Relaxed point defects in SrCu2O2 (I41/amd)

Each is one defect in a periodic cell, named by the atoms that it adds and removes. Nearby atoms may have rearranged, and its site needn't be the most stable one. Unless it was free, the lattice is the bulk crystal's, which may come from another functional.

Sr in place of one O atom (Cu20O19Sr11, charge +1, atomic moments summing to 0.7 μB), loosely relaxed in r2SCAN+rVV10:
50
Lattice="0 0 9.7976 -8.1175 -2.7058 4.8988 2.7058 -8.1175 4.8988" pbc="T T T"
Sr 0.004 -1.306 1.234
Sr -2.715 -1.314 3.72
O -0.014 -1.254 3.684
Cu 0.026 -3.195 4.036
Cu -5.394 -2.601 5.048
Cu -0.009 -5.394 5.053
O 0.01 -3.812 6.034
O -2.72 -6.733 6.094
Sr -2.684 -4.043 6.105
Sr 0.003 -1.345 6.125
O -5.321 -4.026 6.223
O -2.495 -1.351 6.19
Cu 1.226 -6.721 7.221
Cu -4.158 -6.769 7.259
Cu -1.414 -6.732 7.373
Cu -1.915 -1.293 8.153
Sr 0.055 -4.087 8.542
O -2.751 -9.462 8.574
O -0.039 -6.754 8.58
O -5.455 -6.653 8.596
Sr -5.4 -3.994 8.613
O -2.667 -4.001 8.57
O -0.007 -1.252 8.581
Cu -2.75 -8.089 9.796
Cu -2.735 -5.365 9.802
Cu -2.707 -2.746 9.931
O -5.468 -9.387 10.939
O -0.03 -4.15 10.916
O -2.762 -6.729 11.036
Sr -0.111 -6.74 11.042
Sr -5.421 -6.714 11.069
O -5.624 -4.001 11.102
O -2.78 -1.338 11.125
Cu -1.391 -9.452 12.03
Cu -4.022 -9.419 12.089
Cu -4.023 -4.008 12.059
Cu -1.425 -4.033 12.102
Cu -6.205 -4.038 13.081
O -2.679 -9.423 13.355
O -2.733 -4.005 13.395
Sr -2.79 -6.755 13.472
O -5.447 -6.772 13.569
O -0.016 -6.72 13.557
Cu -5.417 -10.116 14.022
Cu -0.016 -8.019 14.864
Cu -5.417 -5.467 14.859
Cu -5.427 -8.082 15.133
Sr -2.663 -9.413 15.882
Cu -6.695 -6.795 16.983
Sr -5.444 -9.381 18.363

Sr in place of one Cu atom (Cu19O20Sr11, charge +1), loosely relaxed in r2SCAN+rVV10:
50
Lattice="0 0 9.7976 -8.1175 -2.7058 4.8988 2.7058 -8.1175 4.8988" pbc="T T T"
Sr 0.031 -1.4 1.224
Cu 1.323 -4.061 2.488
O -0.324 -1.659 3.524
Sr -2.763 -1.41 3.72
Cu -0.044 -3.029 4.672
Cu -5.422 -2.614 4.942
Cu -0.002 -5.564 5.002
O -2.615 -6.688 6.14
O -5.332 -3.983 6.144
Sr -2.618 -4.032 6.071
O 0.058 -4.133 6.151
O -2.723 -1.315 6.205
Cu -4.042 -6.786 7.297
Cu 1.339 -6.796 7.294
Cu -1.311 -6.739 7.454
Cu -4.061 -1.385 7.503
Cu -1.392 -1.361 7.46
O -2.736 -9.45 8.53
Sr -5.134 -4.225 8.516
O -2.59 -4.109 8.545
O 0.104 -6.878 8.635
O -5.372 -6.762 8.577
Sr 0.052 -4.08 8.586
O 0.011 -1.425 8.624
Sr -7.677 -2.646 9.734
Cu -2.744 -8.083 9.758
Cu -2.647 -2.766 9.818
Cu -2.674 -5.413 9.852
O -5.606 -3.789 10.9
O -5.436 -9.405 10.971
Sr -5.456 -6.788 11.019
O -0.024 -4.07 11.012
O -2.669 -1.386 11.039
O -2.798 -6.79 11.055
Sr -0.078 -6.735 11.073
Cu -3.944 -9.503 12.025
Cu -4.122 -4.003 12.029
Cu -1.44 -4.053 12.192
Cu -6.715 -4.005 12.356
O -5.391 -6.667 13.449
O -2.855 -4.101 13.388
O -2.856 -9.686 13.515
O -0.087 -6.82 13.475
Sr -2.774 -6.705 13.471
Cu 0.021 -8.231 14.612
Cu -5.385 -5.243 14.606
Cu -5.486 -7.762 14.938
Sr -2.472 -9.276 15.943
O -5.696 -9.148 16.09
Sr -5.409 -9.471 18.383

Cu in place of one O atom (Cu21O19Sr10, charge +3), relaxed in r2SCAN+rVV10:
50
Lattice="0 0 9.7976 -8.1175 -2.7058 4.8988 2.7058 -8.1175 4.8988" pbc="T T T"
Sr -0.012 -1.364 1.342
Sr -2.713 -1.335 3.762
O 0.036 -1.172 3.842
Cu -0.014 -2.916 4.622
Cu -0.029 -5.499 4.941
Cu -5.436 -2.677 4.972
Cu -0.061 -0.768 5.692
O -2.724 -6.847 6.146
O -0.024 -4.073 6.092
O -5.425 -4.065 6.171
Sr -2.704 -4.062 6.166
O -2.712 -1.33 6.279
Cu -4.092 -6.89 7.339
Cu -1.333 -6.786 7.332
Cu 1.322 -6.76 7.305
Cu -4.088 -1.383 7.526
Cu -1.406 -1.315 7.568
O -2.716 -9.481 8.578
O -5.412 -6.795 8.605
O 0.018 -6.78 8.578
Sr -5.398 -4.079 8.627
O -2.718 -4.075 8.601
Sr -0.009 -4.111 8.586
O 0.017 -1.376 8.725
Cu -2.76 -8.13 9.819
Cu -2.68 -2.704 9.812
Cu -2.749 -5.402 9.861
O -5.493 -9.464 10.922
Sr -0.166 -6.79 11.017
Sr -5.467 -6.762 11.066
O -2.772 -6.781 11.063
O 0.003 -4.138 11.051
O -5.447 -4.044 11.109
O -2.653 -1.366 11.076
Cu -3.897 -9.466 11.857
Cu 1.363 -4.162 12.265
Cu -4.054 -4.076 12.308
Cu -1.312 -4.056 12.331
Cu -6.731 -4.016 12.414
O -0.01 -6.812 13.449
O -2.928 -9.517 13.483
O -5.45 -6.803 13.539
Sr -2.766 -6.787 13.505
O -2.691 -4.019 13.53
Cu -5.047 -9.802 13.969
Cu -5.431 -5.275 14.581
Cu 0.01 -8.175 14.673
Cu -5.416 -7.674 15.209
Sr -2.522 -9.502 15.942
Sr -5.423 -9.491 18.373

Cu in place of one O atom (Cu21O19Sr10, charge -3), relaxed in r2SCAN+rVV10:
50
Lattice="0 0 9.7976 -8.1175 -2.7058 4.8988 2.7058 -8.1175 4.8988" pbc="T T T"
Sr 0.022 -1.03 1.263
O 0.039 -1.995 3.428
Sr -2.669 -1.47 3.684
Cu 0.055 -0.525 4.649
Cu 0.025 -3.063 4.898
Cu -0.05 -5.59 5.034
Cu -5.357 -2.535 5.017
O -2.662 -6.584 6.061
O -2.734 -1.569 6.08
Sr -2.7 -4.069 6.234
O -0.019 -4.248 6.294
O -5.383 -3.867 6.287
Cu -4.323 -7.119 6.85
Cu -1.074 -0.966 6.805
Cu -1.447 -6.768 7.382
Cu -3.978 -1.363 7.367
Cu 1.576 -6.783 8.4
O -2.661 -9.477 8.51
O -5.449 -6.835 8.585
Sr -5.413 -4.409 8.608
O -2.697 -4.057 8.622
Sr 0.012 -3.683 8.608
O 0.032 -1.263 8.592
O -0.245 -7.115 8.657
Cu -2.718 -8.056 9.666
Cu -2.746 -5.381 9.892
Cu -2.655 -2.75 9.911
O -0.192 -4.23 10.937
O -5.224 -3.906 10.947
O -5.388 -9.457 11.006
O -2.823 -6.821 11.032
Sr -0.24 -6.773 11.006
O -2.584 -1.303 11.045
Sr -5.428 -7.057 11.057
Cu -6.938 -3.638 11.733
Cu -4.022 -4.054 12.297
Cu -1.393 -4.064 12.287
O -5.436 -6.148 13.243
Cu -4.316 -9.445 13.258
O -0.055 -6.769 13.427
O -2.49 -9.139 13.525
Sr -2.745 -6.665 13.467
O -2.703 -4.059 13.6
Cu -5.46 -7.598 14.487
Cu 0.027 -8.185 14.581
Cu -5.431 -5.065 14.702
Cu -5.405 -9.483 15.658
Sr -2.461 -9.445 15.881
Cu -6.599 -7.136 16.65
Sr -5.406 -9.466 18.474

Cu in place of one O atom (Cu21O19Sr10, charge -2, atomic moments summing to 0.6 μB), loosely relaxed in r2SCAN+rVV10:
50
Lattice="0 0 9.7976 -8.1175 -2.7058 4.8988 2.7058 -8.1175 4.8988" pbc="T T T"
Sr 0.005 -1.296 1.194
O -0.079 -1.765 3.517
Sr -2.668 -1.333 3.69
Cu -5.373 -2.724 4.916
Cu -0.02 -2.839 4.971
Cu -0.044 -5.484 5.059
O -2.791 -6.784 6.108
O -2.641 -1.368 6.086
O -5.405 -4.009 6.233
Sr -2.704 -4.004 6.222
O 0.005 -4.115 6.284
Cu -4.174 -6.803 7.317
Cu 1.281 -6.753 7.334
Cu -1.232 -1.249 7.318
Cu -1.479 -6.745 7.374
Cu -3.899 -1.318 7.401
O -2.606 -9.471 8.594
O -0.135 -6.744 8.582
O -2.744 -4.095 8.611
O -5.444 -6.734 8.663
Sr -5.465 -4.103 8.658
Sr 0.058 -4.063 8.684
O 0.042 -1.591 8.671
Cu -2.757 -5.449 9.845
Cu -2.69 -2.717 9.813
Cu -2.705 -8.177 9.89
O -5.386 -9.408 11.016
O -5.29 -4.197 11.048
O -2.667 -1.354 11.046
O -2.796 -6.799 11.098
Sr -5.442 -6.744 11.134
Sr -0.118 -6.721 11.05
O -0.068 -4.141 11.072
Cu -6.892 -3.882 12.063
Cu 1.369 -4.109 12.229
Cu -3.952 -9.444 12.265
Cu -1.374 -4.035 12.348
Cu -4.057 -4.075 12.368
O -2.531 -9.347 13.506
Sr -2.77 -6.735 13.523
O -0.101 -6.723 13.506
O -5.395 -6.695 13.557
O -2.713 -3.998 13.612
Cu -5.38 -10.74 13.757
Cu -5.446 -8.489 14.268
Cu -0.004 -8.144 14.665
Cu -5.4 -5.447 14.885
Cu -5.41 -10.184 15.922
Sr -2.628 -9.476 15.936
Sr -5.419 -9.351 18.508

Cu in place of one O atom (Cu21O19Sr10, charge -4, atomic moments summing to 0.6 μB), loosely relaxed in r2SCAN+rVV10:
50
Lattice="0 0 9.7976 -8.1175 -2.7058 4.8988 2.7058 -8.1175 4.8988" pbc="T T T"
Sr 0.042 -1.047 1.309
O -0.027 -1.959 3.495
Sr -2.701 -1.526 3.73
Cu -0.054 -5.56 5.027
Cu 0.017 -3.007 4.982
Cu -5.375 -2.551 5.023
O -2.511 -6.554 6.039
O -2.723 -1.715 6.132
Sr -2.713 -4.119 6.244
O -0.023 -4.258 6.328
O -5.365 -3.886 6.319
Cu -1.194 -0.722 6.571
Cu -3.994 -1.359 7.361
Cu -1.469 -6.838 7.476
O -2.63 -9.51 8.477
Cu 1.412 -6.766 8.535
Sr -5.455 -4.486 8.608
O -2.696 -4.043 8.646
Sr 0.012 -3.58 8.606
O -5.687 -6.852 8.713
O 0.258 -1.216 8.7
O -0.375 -7.272 8.822
Cu -7.968 -3.125 9.51
Cu -2.693 -8.085 9.664
Cu -2.795 -5.404 9.859
Cu -2.628 -2.765 9.968
O -5.306 -4.002 10.948
O -4.958 -9.49 10.97
O -2.87 -6.819 11.017
O -0.124 -3.992 10.984
Sr -5.458 -7.112 11.092
Sr -0.305 -6.508 11.068
O -2.543 -1.29 11.071
Cu -7.047 -3.7 11.778
Cu -4.062 -4.124 12.282
Cu -1.374 -3.983 12.307
Cu -4.441 -9.44 12.988
O -5.307 -6.08 13.21
O -2.564 -9.152 13.473
O -0.079 -6.771 13.456
Sr -2.769 -6.716 13.459
O -2.714 -4.11 13.575
Cu -5.565 -7.612 14.348
Cu 0.046 -8.177 14.609
Cu -5.394 -5.088 14.738
Cu -5.442 -9.398 15.663
Sr -2.454 -9.621 15.807
Cu -4.199 -7.272 16.306
Cu -6.446 -7.073 16.637
Sr -5.337 -9.45 18.448

Cu in place of one Sr atom (Cu21O20Sr9, charge -1), relaxed in r2SCAN+rVV10:
50
Lattice="0 0 9.7976 -8.1175 -2.7058 4.8988 2.7058 -8.1175 4.8988" pbc="T T T"
Sr 0.041 -1.533 1.224
Cu 1.301 -4.084 2.895
Sr -2.708 -1.362 3.672
O 0.044 -1.39 3.711
Cu -5.46 -2.731 4.901
Cu -0.015 -5.423 4.967
Cu -0.032 -2.749 4.967
O -5.474 -4.249 5.963
Sr -2.88 -4.096 6.115
O -2.703 -1.362 6.1
O -0.41 -4.091 6.164
O -2.897 -6.71 6.257
Cu 1.389 -6.808 7.268
Cu -1.375 -6.723 7.314
Cu -1.337 -1.394 7.328
Cu -4.003 -6.742 7.773
O 0.027 -6.72 8.517
Sr 0.02 -4.1 8.509
O -2.746 -9.437 8.611
Sr -5.449 -4.074 8.611
O -2.829 -4.087 8.586
O 0.026 -1.481 8.557
O -5.399 -6.752 9.05
Cu -2.749 -2.725 9.818
Cu -2.665 -8.086 9.875
Cu -2.703 -5.4 9.893
O -5.387 -9.886 10.968
Cu -5.389 -6.732 11.012
Sr 0.178 -6.725 11.009
O -5.448 -3.658 10.956
O -2.711 -1.357 11.043
O -2.297 -6.743 11.074
O 0.186 -4.128 11.179
Cu -4.101 -4.035 12.147
Cu -4.046 -9.483 12.154
Cu -1.368 -9.434 12.22
Cu -1.328 -4.111 12.247
Cu -6.783 -4.048 12.15
O -5.399 -6.76 12.974
Sr -2.719 -6.733 13.416
O -2.753 -4.101 13.42
O -2.727 -9.344 13.453
O 0.136 -6.751 13.479
Cu -5.382 -8.173 14.238
Cu -5.433 -5.36 14.246
Cu -5.363 -10.799 14.694
Cu 0.045 -8.105 14.719
O -5.351 -9.28 15.756
Sr -2.745 -9.302 15.92
Sr -5.372 -9.454 18.422

Cu in place of one Sr atom (Cu21O20Sr9, charge -2, atomic moments summing to 0.7 μB), loosely relaxed in r2SCAN+rVV10:
50
Lattice="0 0 9.7976 -8.1175 -2.7058 4.8988 2.7058 -8.1175 4.8988" pbc="T T T"
Sr 0.038 -1.541 1.228
Cu 1.204 -4.087 2.922
Sr -2.708 -1.359 3.668
O 0.022 -1.374 3.735
Cu 0.004 -5.411 4.964
Cu -0.03 -2.77 4.968
Cu -5.451 -2.717 4.966
O -5.489 -4.239 6.033
Sr -2.893 -4.092 6.108
O -2.703 -1.365 6.092
O -2.879 -6.69 6.202
O -0.452 -4.102 6.185
Cu 1.412 -6.801 7.262
Cu -1.352 -6.716 7.264
Cu -1.339 -1.4 7.332
Cu -3.915 -6.74 7.809
O 0.024 -6.737 8.5
Sr 0.062 -4.114 8.505
O -2.726 -9.454 8.633
Sr -5.469 -4.12 8.617
O -2.873 -4.09 8.58
O 0.029 -1.515 8.557
O -5.404 -6.766 9.019
Cu -2.755 -2.726 9.81
Cu -2.675 -8.066 9.876
Cu -2.721 -5.414 9.881
Cu -8.076 -2.702 9.868
O -5.373 -9.921 10.947
O -5.457 -3.613 10.936
Cu -5.398 -6.761 11.019
Sr 0.189 -6.73 11.006
O -2.71 -1.358 11.046
O -2.259 -6.731 11.088
O 0.178 -4.138 11.097
Cu -4.119 -4.037 12.144
Cu -4.056 -9.454 12.154
Cu -1.367 -9.427 12.224
Cu -6.765 -4.069 12.157
Cu -1.341 -4.102 12.17
O -5.402 -6.768 13.017
Sr -2.755 -6.712 13.411
O -2.731 -4.08 13.39
O -2.729 -9.301 13.452
O 0.164 -6.749 13.477
Cu -5.385 -8.264 14.222
Cu -5.431 -5.267 14.215
Cu 0.05 -8.109 14.71
O -5.338 -9.295 15.833
Sr -2.739 -9.283 15.923
Sr -5.358 -9.417 18.424
